Computed properties of YNi3Zn2 (Cmmm)

YNi3Zn2 was derived from YNi3Ga2 (Cmmm; itself a constructed crystal) by replacing Ga by Zn.

Method
Structure relaxed by r2SCAN in our DFT code. Relaxed separately: PBEsol (our DFT code).

Computing times, on virtual CPUs of a shared Intel Xeon server
Method | k-points | One run
r2SCAN (our DFT code) | 9×9×10 | 2.7 min on 1 CPU
PBEsol (our DFT code) | 9×9×10 | 96 s on 1 CPU
LAK (VASP) | 9×9×10 | not given
r2SCAN-L (VASP) | 9×9×10 | not given
HSE06 (our DFT code) | 7×7×8 | 2.3 min on 4 CPUs
HISS (our DFT code) | 7×7×8 | 2.1 min on 4 CPUs
One run is the wall time to compute the 6-atom cell from scratch, at fixed geometry with those k-points, plus any analysis of its bands, orbitals and charges, which differs between methods.

The properties listed below are for a state with no moment on Ni. The plasma energy is the unscreened one, from the bands' slopes on the Fermi surface, which was sampled on a fine grid of its own, and not on the k-mesh. It is not the plasmon's energy, which is shifted by transitions between bands. Among metals that have been measured, Drude fits to optical data mostly come within 10% of such values for simple and noble metals. They are up to about 40% lower for transition metals and their compounds, and lower still for strongly correlated ones. The mean over directions is a root mean square. The resistivity is only the part that phonons cause in a perfect, ordered crystal, by the Boltzmann equation with harmonic phonons and no thermal expansion. In tests, half of 74 compounds measured 1.1 to 2 times r2SCAN's value, or 1.2 to 2.1 times PBEsol's, in part from their defects. A quarter measured more, carbides often several times as much, and a few about a third less than was computed. The mean over directions is the inverse of the mean conductivity, and is near a polycrystal's value.

Structure
The crystal is orthorhombic (Cmmm). Its primitive cell in JSON:
{"lattice_angstrom": [[2.5204, -4.2466, 0.0], [2.5204, 4.2466, 0.0], [0.0, 0.0, 4.0179]], "species": ["Ni", "Ni", "Ni", "Zn", "Zn", "Y"], "fractional": [[0.5, 0.5, 0.5], [0.6615, 0.3385, 0.0], [0.3385, 0.6615, 0.0], [0.0, 0.5, 0.5], [0.5, 0.0, 0.5], [0.0, 0.0, 0.0]]}

Properties
Formation energy (eV/atom): r2SCAN gives −0.389, PBEsol gives −0.406
Volume per atom (Å³): r2SCAN gives 14.33, PBEsol gives 14.10
Resistivity from phonons at 300 K (mean over directions), in μΩ cm: r2SCAN gives 19.0, PBEsol gives 17.4
Drude plasma energy (mean over directions), in eV: r2SCAN gives 4.38, PBEsol gives 4.39

It has no band gap in r2SCAN. It has none in HSE06 or HISS either.

Stability
At 0 K, r2SCAN finds no imaginary vibration in a supercell of 72 atoms.